Relaxed surfaces of HfB8Ti2Nb2Sn2 (P-6m2)

Miller indices refer to the conventional cell with roughly a = 3.1 Å, c = 20.6 Å. A slab's termination, or an adsorbate's site, needn't be the most stable one. Unless it was free, the lattice is the bulk crystal's, which may come from another functional.

A (0001) slab (8 B, 1 Hf, 2 Nb, 2 Sn and 2 Ti atoms), relaxed in r2SCAN:
15
Lattice="3.1108 0 0 -1.5554 2.694 0 0 0 32.7074" pbc="T T F"
Sn 0 1.796 7.317
Nb 0 0 9.845
B 1.555 0.898 11.426
B 0 1.796 11.431
Ti 0 0 13.006
B 1.555 0.898 14.6
B 0 1.796 14.6
Hf 0 0 16.354
B 1.555 0.898 18.107
B 0 1.796 18.107
Ti 0 0 19.701
B 1.555 0.898 21.282
B 0 1.796 21.277
Nb 0 0 22.863
Sn 0 1.796 25.391

A (11-20) slab (56 B, 7 Hf, 14 Nb, 14 Sn and 14 Ti atoms), relaxed in r2SCAN:
105
Lattice="5.388 0 0 0 20.6147 0 0 0 24.3323" pbc="T T F"
Sn 1.7 8.77 6.999
Sn 1.7 11.845 6.999
Hf 0.012 0 7.46
Nb 0.045 6.349 7.531
Nb 0.045 14.266 7.531
B 1.84 1.772 7.588
B 3.568 1.764 7.589
Ti 0.01 3.303 7.59
B 1.823 4.922 7.566
B 3.612 4.94 7.571
B 1.823 15.693 7.566
B 3.612 15.674 7.571
Ti 0.01 17.311 7.59
B 1.84 18.843 7.588
B 3.568 18.85 7.589
Sn 4.422 8.847 8.554
Sn 4.422 11.768 8.554
Hf 2.705 0 9.027
Nb 2.71 6.495 8.994
Nb 2.71 14.119 8.994
B 0.901 1.723 9.068
B 4.508 1.721 9.067
Ti 2.705 3.336 9.065
B 0.909 4.888 9.09
B 4.499 4.885 9.092
B 0.909 15.726 9.09
B 4.499 15.729 9.092
Ti 2.705 17.279 9.065
B 0.901 18.891 9.068
B 4.508 18.893 9.067
Sn 1.752 8.87 10.388
Sn 1.752 11.745 10.388
Hf 0.008 0 10.621
B 1.802 1.746 10.625
B 3.603 1.746 10.625
Ti 0.006 3.348 10.639
B 1.794 4.956 10.621
B 3.597 4.957 10.623
Nb 5.376 6.563 10.578
Nb 5.376 14.052 10.578
B 1.794 15.658 10.621
B 3.597 15.657 10.623
Ti 0.006 17.267 10.639
B 1.802 18.869 10.625
B 3.603 18.869 10.625
Hf 2.703 0 12.166
B 0.909 1.744 12.166
B 4.494 1.745 12.166
Ti 2.7 3.367 12.166
B 0.895 4.969 12.166
B 4.49 4.974 12.166
Nb 2.679 6.59 12.166
Sn 4.462 8.866 12.166
Sn 4.462 11.748 12.166
Nb 2.679 14.024 12.166
B 0.895 15.646 12.166
B 4.49 15.641 12.166
Ti 2.7 17.248 12.166
B 0.909 18.87 12.166
B 4.494 18.869 12.166
Hf 0.008 0 13.711
B 1.802 1.746 13.707
B 3.603 1.746 13.708
Ti 0.006 3.348 13.693
B 1.794 4.956 13.711
B 3.597 4.957 13.71
B 1.794 15.658 13.711
B 3.597 15.657 13.71
Ti 0.006 17.267 13.693
B 1.802 18.869 13.707
B 3.603 18.869 13.708
Nb 5.376 6.563 13.754
Nb 5.376 14.052 13.754
Sn 1.752 8.87 13.944
Sn 1.752 11.745 13.944
B 0.909 4.888 15.242
B 4.499 4.885 15.24
B 0.909 15.726 15.242
B 4.499 15.729 15.24
Hf 2.705 0 15.306
B 0.901 1.723 15.264
B 4.508 1.721 15.265
Ti 2.705 3.336 15.267
Nb 2.71 6.495 15.338
Nb 2.71 14.119 15.338
Ti 2.705 17.279 15.267
B 0.901 18.891 15.264
B 4.508 18.893 15.265
Sn 4.422 8.847 15.778
Sn 4.422 11.768 15.778
B 1.84 1.772 16.745
B 3.568 1.764 16.743
Ti 0.01 3.303 16.742
Ti 0.01 17.311 16.742
B 1.84 18.843 16.745
B 3.568 18.85 16.743
B 1.823 4.922 16.767
B 3.612 4.94 16.761
Nb 0.045 6.349 16.801
Nb 0.045 14.266 16.801
B 1.823 15.693 16.767
B 3.612 15.674 16.761
Hf 0.012 0 16.872
Sn 1.7 8.77 17.333
Sn 1.7 11.845 17.333

A (11-23) slab (56 B, 7 Hf, 14 Nb, 14 Sn and 14 Ti atoms), relaxed in r2SCAN with the first 47 atoms held:
105
Lattice="5.388 0 0 2.694 21.1362 0 0 0 28.0112" pbc="T T F"
Ti 5.388 1.892 11.711
Ti 5.388 16.154 11.749
B 1.796 3.432 12.059
B 3.592 3.425 12.058
Sn 4.49 10.441 12.051
B 3.592 17.711 12.102
B 7.184 17.708 12.101
Nb 5.388 4.98 12.41
Hf 5.388 19.419 12.489
Nb 2.694 12.723 12.568
Sn 1.796 7.262 12.926
B 4.49 14.27 12.918
B 6.286 14.277 12.919
B 3.592 21.127 12.875
B 7.184 21.13 12.876
Ti 2.694 1.549 13.228
Ti 2.694 15.81 13.266
B 0.898 3.082 13.575
B 4.49 3.089 13.576
Sn 1.796 10.097 13.568
B 4.49 17.365 13.618
B 6.286 17.368 13.619
Nb 2.694 4.636 13.927
Hf 2.694 19.076 14.006
Nb 5.388 12.379 14.085
Sn 4.49 6.918 14.443
B 1.796 13.927 14.435
B 3.592 13.934 14.436
B 4.49 20.787 14.393
B 6.286 20.784 14.392
Ti 5.388 1.205 14.745
Ti 5.388 15.467 14.783
B 1.796 2.745 15.093
B 3.592 2.739 15.092
Sn 4.49 9.754 15.085
B 3.592 17.025 15.136
B 7.184 17.022 15.135
Nb 5.388 4.293 15.444
Hf 5.388 18.733 15.523
Nb 2.694 12.036 15.602
B 3.592 20.44 15.909
B 7.184 20.443 15.91
Sn 1.796 6.575 15.96
B 4.49 13.584 15.952
B 6.286 13.59 15.953
Ti 2.694 0.862 16.262
Ti 2.694 15.123 16.3
Sn 1.94 11.84 7.105
Nb 5.416 13.994 8.082
B 3.608 15.352 8.424
Sn 4.513 11.24 8.469
B 7.204 15.357 8.451
Ti 5.389 16.913 8.797
B 3.567 18.391 9.138
B 7.219 18.391 9.14
Hf 5.391 20.135 9.406
Nb 2.709 13.516 9.478
B 0.864 0.695 9.925
B 4.525 0.695 9.923
B 4.5 15.036 9.921
B 6.292 15.033 9.927
Sn 1.767 10.688 10.175
Ti 2.699 16.542 10.239
Ti 2.692 2.205 10.262
B 0.893 3.835 10.613
B 4.504 3.82 10.615
B 4.5 18.104 10.597
B 6.281 18.104 10.597
Nb 2.706 5.224 10.947
Hf 2.696 19.785 10.941
Nb 5.383 13.072 11.006
Sn 4.368 7.627 11.154
B 1.806 0.321 11.355
B 3.585 0.321 11.354
B 3.596 14.623 11.405
B 7.181 14.623 11.409
B 0.902 2.392 16.607
B 4.487 2.393 16.602
B 4.5 16.695 16.656
B 6.279 16.695 16.658
Sn 1.674 9.389 16.857
Nb 2.689 3.944 17.005
Nb 5.4 11.791 17.064
Hf 2.696 18.367 17.07
B 1.81 13.196 17.396
B 3.587 13.181 17.399
B 4.5 20.048 17.414
B 6.281 20.048 17.414
Ti 5.386 14.811 17.75
Ti 5.393 0.474 17.772
Sn 4.461 6.327 17.836
B 1.806 1.979 18.09
B 3.598 1.982 18.084
B 3.558 16.321 18.086
B 7.219 16.32 18.088
Nb 5.403 3.5 18.533
Hf 5.391 18.016 18.605
B 3.567 19.761 18.873
B 7.219 19.761 18.871
Ti 2.695 0.102 19.215
Sn 1.819 5.776 19.542
B 0.914 1.664 19.587
B 4.51 1.659 19.56
Nb 2.722 3.021 19.929
Sn 4.634 5.175 20.907

A (11-22) slab (56 B, 7 Hf, 14 Nb, 14 Sn and 14 Ti atoms), relaxed in r2SCAN:
105
Lattice="5.388 0 0 0 20.848 0 0 0 26.8699" pbc="T T F"
Sn 1.864 11.939 7.013
Nb 0.016 14.28 7.815
B 1.81 15.657 8.111
B 3.598 15.65 8.092
Sn 4.501 11.553 8.331
Ti 0.002 17.228 8.377
B 1.833 18.721 8.631
B 3.564 18.724 8.631
Hf 0.006 20.477 8.794
B 1.835 1.346 9.214
B 3.564 1.34 9.216
Nb 2.698 13.852 9.213
Ti 0.007 2.848 9.469
B 0.898 15.414 9.603
B 4.494 15.414 9.601
B 1.82 4.435 9.713
B 3.608 4.454 9.723
Sn 1.746 8.224 9.657
Ti 2.695 16.938 9.835
Nb 0.04 5.841 9.888
Sn 1.741 11.151 10.119
B 0.894 18.52 10.101
B 4.502 18.521 10.1
Hf 2.699 20.215 10.348
B 0.896 1.054 10.667
B 4.503 1.053 10.667
Nb 5.377 13.506 10.769
Ti 2.701 2.639 10.934
B 1.788 15.073 11.097
B 3.591 15.069 11.093
B 0.905 4.166 11.214
B 4.497 4.161 11.215
Sn 4.453 8.128 11.288
Nb 2.704 5.762 11.376
Ti 0 16.652 11.385
B 1.796 18.23 11.629
B 3.598 18.231 11.629
Sn 4.449 10.951 11.911
Hf 0.003 19.948 11.913
B 1.796 0.816 12.204
B 3.598 0.817 12.205
Nb 2.679 13.19 12.327
Ti 0.001 2.394 12.485
B 0.89 14.791 12.613
B 4.486 14.788 12.611
B 1.791 3.983 12.735
B 3.592 3.987 12.74
Ti 2.694 16.371 12.877
Nb 5.377 5.579 12.957
Sn 1.768 7.863 13.139
B 0.904 17.97 13.147
B 4.488 17.969 13.147
Hf 2.697 19.688 13.435
B 0.904 0.558 13.722
B 4.488 0.558 13.723
Sn 1.768 10.664 13.731
Nb 5.377 12.949 13.913
Ti 2.694 2.156 13.993
B 1.791 14.544 14.135
B 3.592 14.541 14.13
B 0.89 3.736 14.256
B 4.486 3.74 14.259
Ti 0.001 16.133 14.385
Nb 2.679 5.337 14.543
B 1.796 17.711 14.666
B 3.598 17.71 14.665
Sn 4.449 7.576 14.959
Hf 0.003 19.427 14.957
B 1.796 0.298 15.241
B 3.598 0.296 15.241
Ti 0 1.875 15.485
Nb 2.704 12.765 15.494
Sn 4.453 10.399 15.582
B 0.905 14.361 15.656
B 4.497 14.366 15.655
B 1.788 3.454 15.773
B 3.591 3.459 15.777
Ti 2.701 15.888 15.936
Nb 5.377 5.021 16.101
B 0.896 17.474 16.203
B 4.503 17.475 16.203
Hf 2.699 19.16 16.522
B 0.894 0.008 16.769
B 4.502 0.007 16.77
Sn 1.741 7.377 16.751
Ti 2.695 1.589 17.035
Nb 0.04 12.686 16.982
B 3.608 14.073 17.147
Sn 1.746 10.303 17.213
B 1.82 14.092 17.157
B 0.898 3.114 17.267
B 4.494 3.113 17.269
Ti 0.007 15.68 17.401
Nb 2.698 4.675 17.657
B 1.835 17.181 17.656
B 3.564 17.187 17.654
Hf 0.006 18.898 18.076
B 1.833 20.655 18.239
B 3.564 20.651 18.239
Ti 0.002 1.299 18.493
Sn 4.501 6.974 18.539
B 1.81 2.87 18.759
B 3.598 2.877 18.778
Nb 0.016 4.247 19.055
Sn 1.864 6.588 19.857

A (11-21) slab (56 B, 7 Hf, 14 Nb, 14 Sn and 14 Ti atoms), relaxed in r2SCAN:
105
Lattice="5.388 0 0 2.694 20.6733 0 0 0 25.6381" pbc="T T F"
Sn 1.826 11.96 7.046
Nb 5.427 14.289 7.699
B 3.605 15.707 7.833
B 7.2 15.725 7.847
Ti 5.39 17.314 7.984
B 3.566 18.839 8.111
B 7.225 18.835 8.112
Hf 5.396 20.599 8.128
Sn 4.394 8.607 8.317
B 0.87 1.669 8.406
B 4.532 1.675 8.403
Sn 4.454 11.615 8.376
Ti 2.701 3.195 8.533
B 0.912 4.817 8.649
B 4.514 4.797 8.644
Nb 2.732 6.217 8.704
Nb 2.713 14.032 9.098
B 4.496 15.613 9.355
B 6.295 15.614 9.359
Ti 2.698 17.159 9.457
B 4.504 18.756 9.591
B 6.284 18.754 9.592
Hf 2.702 20.468 9.699
B 1.811 1.504 9.875
B 3.592 1.506 9.875
Sn 1.756 8.612 9.925
Ti 5.395 3.111 10.009
B 1.803 4.65 10.161
B 3.598 4.655 10.161
Nb 5.4 6.265 10.186
Sn 1.725 11.495 10.22
Nb 5.37 13.808 10.678
B 3.595 15.4 10.876
B 7.18 15.402 10.874
Ti 5.392 17.002 11.027
B 3.599 18.598 11.14
B 7.186 18.597 11.14
Hf 5.392 20.336 11.28
B 0.906 1.399 11.428
B 4.492 1.399 11.428
Ti 2.697 2.995 11.575
B 0.898 4.606 11.695
B 4.487 4.602 11.693
Nb 2.682 6.203 11.781
Sn 4.449 8.514 11.779
Sn 4.466 11.376 12.052
Nb 2.679 13.626 12.249
B 4.488 15.25 12.408
B 6.279 15.252 12.408
Ti 2.695 16.851 12.542
B 4.491 18.468 12.675
B 6.294 18.468 12.676
Hf 2.699 20.205 12.819
B 1.797 1.269 12.963
B 3.6 1.269 12.962
Ti 5.389 2.886 13.096
B 1.794 4.487 13.23
B 3.585 4.485 13.23
Nb 5.373 6.111 13.389
Sn 1.772 8.361 13.586
Sn 1.755 11.223 13.86
Nb 5.376 13.534 13.857
B 3.592 15.131 13.943
B 7.181 15.135 13.945
Ti 5.391 16.742 14.063
B 3.6 18.338 14.21
B 7.186 18.338 14.21
Hf 5.392 20.074 14.358
B 0.905 1.139 14.498
B 4.492 1.14 14.498
Ti 2.698 2.735 14.611
B 0.901 4.337 14.762
B 4.486 4.336 14.764
Nb 2.676 5.929 14.96
Sn 4.419 8.242 15.418
Nb 2.706 13.472 15.452
B 4.497 15.087 15.477
B 6.292 15.082 15.477
Ti 2.701 16.626 15.629
Sn 4.45 11.125 15.714
B 4.505 18.233 15.763
B 6.286 18.231 15.763
Hf 2.702 19.942 15.939
B 1.81 0.981 16.047
B 3.59 0.983 16.046
Ti 5.392 2.578 16.181
B 1.802 4.124 16.284
B 3.601 4.124 16.279
Nb 5.407 5.705 16.54
Nb 5.426 13.52 16.934
B 3.606 14.92 16.989
B 7.208 14.94 16.994
Ti 5.394 16.542 17.105
B 3.564 18.068 17.232
B 7.226 18.062 17.235
Sn 1.76 8.123 17.262
Sn 1.7 11.13 17.321
B 0.872 0.898 17.527
B 4.531 0.903 17.526
Hf 5.396 19.811 17.51
Ti 2.696 2.424 17.654
B 0.911 4.03 17.805
B 4.506 4.013 17.791
Nb 2.733 5.448 17.939
Sn 4.52 7.777 18.592

A (10-13) slab (40 B, 5 Hf, 10 Nb, 10 Sn and 10 Ti atoms), relaxed in r2SCAN with the first 30 atoms held:
75
Lattice="3.1108 0 0 1.5554 22.1423 0 0 0 28.7028" pbc="T T F"
B 1.555 2.942 12.254
B 1.555 17.89 12.327
Ti 3.111 1.151 12.516
Ti 3.111 16.075 12.58
B 1.555 14.278 12.84
B 3.111 21.481 12.77
Sn 3.111 6.932 12.854
B 1.555 21.151 13.605
Nb 3.111 4.098 13.672
B 3.111 13.956 13.678
Hf 3.111 19.192 13.802
B 1.555 2.293 13.929
Sn 3.111 9.638 13.915
Nb 1.555 12.145 13.933
B 1.555 17.232 13.998
B 3.111 1.959 14.762
B 3.111 16.907 14.835
Ti 1.555 0.167 15.024
Ti 1.555 15.092 15.088
B 3.111 13.294 15.348
B 1.555 20.498 15.279
Sn 1.555 5.948 15.362
B 3.111 20.167 16.113
Nb 1.555 3.114 16.18
B 1.555 12.973 16.187
Hf 1.555 18.209 16.31
B 3.111 1.309 16.437
Sn 1.555 8.655 16.423
Nb 3.111 11.161 16.441
B 3.111 16.248 16.506
Ti 3.111 2.973 7.683
B 1.555 1.356 7.884
Sn 3.111 11.988 8.393
B 3.111 0.906 8.524
Nb 3.111 5.908 8.711
Hf 3.111 21.122 8.797
B 1.555 4.187 8.968
Nb 1.555 14.384 8.971
B 1.555 19.28 9.077
Sn 1.555 8.074 9.665
B 3.111 3.862 9.786
B 3.111 18.857 9.755
Ti 1.555 2.103 10.076
Ti 1.555 17.082 10.147
B 3.111 0.275 10.255
B 3.111 15.32 10.399
Sn 1.555 10.699 11.039
B 3.111 22.096 11.081
Nb 1.555 5.106 11.164
B 1.555 14.98 11.183
Hf 1.555 20.172 11.333
Nb 3.111 13.158 11.367
B 3.111 3.276 11.458
B 3.111 18.227 11.502
B 1.555 0.975 17.267
B 1.555 15.957 17.358
Ti 3.111 14.128 17.536
Ti 1.555 21.292 17.485
B 3.111 19.479 17.825
B 1.555 12.316 17.854
Sn 3.111 4.943 18.149
B 1.555 19.104 18.561
Nb 3.111 2.128 18.722
B 3.111 11.998 18.679
Hf 3.111 17.265 18.823
B 1.555 0.3 18.977
Nb 1.555 10.152 18.959
B 1.555 15.329 19.085
Sn 3.111 7.66 19.379
B 3.111 0.056 19.475
B 3.111 14.882 19.71
Ti 1.555 13.234 19.987
B 3.111 11.391 20.42
Sn 1.555 3.596 20.808
B 1.555 11.191 20.898

A (10-12) slab (40 B, 5 Hf, 10 Nb, 10 Sn and 10 Ti atoms), relaxed in r2SCAN with the first 40 atoms held:
75
Lattice="3.1108 0 0 0 21.3072 0 0 0 30.2854" pbc="T T F"
Hf 0 19.945 11.866
B 1.555 3.625 12.242
B 1.555 18.021 12.291
Sn 0 7.658 12.367
B 0 14.73 12.36
Ti 0 1.877 12.713
Nb 1.555 12.961 12.825
Sn 0 10.47 13.103
B 1.555 0.108 13.179
B 0 17.796 13.161
Nb 0 4.94 13.513
Ti 1.555 16.024 13.626
B 1.555 3.177 13.981
B 0 21.185 14.047
B 0 14.269 14.096
Hf 1.555 19.263 14.473
B 0 2.944 14.848
B 0 17.339 14.898
Sn 1.555 6.976 14.974
B 1.555 14.049 14.966
Ti 1.555 1.196 15.319
Nb 0 12.28 15.432
Sn 1.555 9.789 15.709
B 1.555 17.115 15.767
B 0 20.733 15.785
Nb 1.555 4.258 16.12
Ti 0 15.343 16.232
B 0 2.496 16.587
B 1.555 13.588 16.702
B 1.555 20.504 16.653
Hf 0 18.582 17.079
B 1.555 2.262 17.454
B 1.555 16.658 17.504
Sn 0 6.295 17.58
B 0 13.368 17.572
Ti 0 0.515 17.926
Nb 1.555 11.599 18.038
Sn 0 9.108 18.315
B 0 16.434 18.374
B 1.555 20.052 18.391
Ti 0 3.117 7.699
B 1.555 1.536 8.084
Nb 0 6.159 8.38
B 0 1.161 8.767
B 1.555 4.475 8.828
Sn 1.555 8.437 8.993
Hf 1.555 20.585 9.263
B 0 4.252 9.682
Sn 1.555 11.249 9.753
B 0 18.764 9.758
Ti 1.555 2.536 10.178
Nb 0 13.523 10.399
B 1.555 18.424 10.473
B 0 0.741 10.561
Nb 1.555 5.65 10.907
Ti 0 16.746 11.095
B 1.555 0.517 11.419
B 0 3.864 11.41
B 1.555 14.94 11.484
Nb 0 3.664 18.765
Ti 1.555 14.668 18.777
B 1.555 1.846 19.245
B 0 19.733 19.188
B 0 12.908 19.304
Hf 1.555 17.949 19.676
B 0 1.708 19.77
B 1.555 12.683 20.162
B 0 16.045 20.169
Sn 1.555 5.518 20.49
Nb 0 10.866 20.658
B 1.555 15.673 20.847
Sn 1.555 8.401 21.274
Ti 0 14.066 21.315
B 1.555 12.279 21.958
B 0 12.135 22.453

A (10-11) slab (32 B, 4 Hf, 8 Nb, 8 Sn and 8 Ti atoms), relaxed in r2SCAN with the first 23 atoms held:
60
Lattice="3.1108 0 0 1.5554 20.7899 0 0 0 25.5032" pbc="T T F"
B 3.111 1.274 10.855
B 3.111 15.329 10.881
B 3.111 4.42 11.266
B 3.111 18.472 11.291
Nb 1.555 13.633 11.565
B 1.555 1.155 11.745
Sn 3.111 8.314 11.775
Ti 1.555 16.772 11.975
B 1.555 4.297 12.156
Sn 3.111 11.196 12.152
Hf 1.555 20.092 12.409
B 3.111 15.09 12.661
Ti 3.111 2.622 12.843
B 3.111 18.236 13.072
Nb 3.111 5.761 13.253
B 1.555 0.925 13.526
B 1.555 14.98 13.552
B 1.555 4.071 13.938
B 1.555 18.123 13.963
Nb 3.111 13.284 14.236
B 3.111 0.805 14.416
Sn 1.555 7.965 14.446
Ti 3.111 16.423 14.646
Ti 3.111 3.284 7.693
Nb 3.111 6.385 8.013
B 3.111 18.882 8.043
B 1.555 1.769 8.282
B 1.555 15.565 8.377
Sn 1.555 8.713 8.472
B 1.555 18.801 8.528
B 1.555 4.748 8.651
Nb 3.111 14.068 8.914
B 3.111 1.515 9.031
Sn 1.555 11.615 8.985
Ti 3.111 17.006 9.29
B 3.111 4.631 9.522
Hf 3.111 20.505 9.712
B 1.555 15.425 10.067
Ti 1.555 2.986 10.244
B 1.555 18.577 10.381
Nb 1.555 6.151 10.567
B 3.111 3.985 14.834
Hf 3.111 19.719 15.036
Sn 1.555 10.833 15.123
B 1.555 14.743 15.294
Ti 1.555 2.249 15.49
B 1.555 17.904 15.763
Nb 1.555 5.525 15.962
B 3.111 14.637 16.147
B 3.111 0.548 16.229
B 3.111 17.804 16.636
B 3.111 3.753 16.651
B 1.555 0.333 17.014
Nb 1.555 13.065 17.036
B 1.555 3.689 17.18
Ti 1.555 16.013 17.257
Sn 3.111 7.563 17.468
Hf 1.555 19.449 17.666
B 3.111 14.484 17.841
Sn 3.111 10.563 18.009

A (10-10) slab (32 B, 4 Hf, 8 Nb, 8 Sn and 8 Ti atoms), relaxed in r2SCAN with the first 26 atoms held:
60
Lattice="3.1108 0 0 0 20.6147 0 0 0 25.776" pbc="T T F"
Hf 0 0 11.092
Ti 0 3.348 11.092
Nb 0 6.514 11.092
Nb 0 14.101 11.092
Ti 0 17.266 11.092
B 1.555 1.754 11.99
B 1.555 4.927 11.99
Sn 1.555 8.854 11.99
Sn 1.555 11.761 11.99
B 1.555 15.688 11.99
B 1.555 18.861 11.99
B 0 1.751 12.888
B 0 4.92 12.888
B 0 15.694 12.888
B 0 18.864 12.888
Hf 1.555 0 13.786
Ti 1.555 3.348 13.786
Nb 1.555 6.514 13.786
Nb 1.555 14.101 13.786
Ti 1.555 17.266 13.786
B 0 1.754 14.684
B 0 4.927 14.684
Sn 0 8.854 14.684
Sn 0 11.761 14.684
B 0 15.688 14.684
B 0 18.861 14.684
B 0 4.88 7.689
B 0 15.735 7.689
Ti 1.555 3.418 8.444
Nb 1.555 6.36 8.394
Nb 1.555 14.255 8.394
Ti 1.555 17.197 8.444
Hf 1.555 0 8.472
Sn 0 8.813 8.761
Sn 0 11.802 8.761
B 0 1.723 9.291
B 0 18.892 9.291
B 0 4.901 9.391
B 0 15.714 9.391
B 1.555 1.739 10.175
B 1.555 4.918 10.243
B 1.555 15.696 10.243
B 1.555 18.876 10.175
B 1.555 4.969 15.514
B 1.555 15.645 15.514
B 1.555 1.783 15.595
B 1.555 18.831 15.595
Hf 0 0 16.485
Ti 0 3.487 16.474
Ti 0 17.128 16.474
Nb 0 6.476 16.551
Nb 0 14.139 16.551
B 1.555 5.034 17.207
B 1.555 15.58 17.207
B 1.555 1.826 17.463
B 1.555 18.788 17.463
Sn 1.555 8.83 17.649
Sn 1.555 11.785 17.649
B 0 1.808 17.966
B 0 18.806 17.966
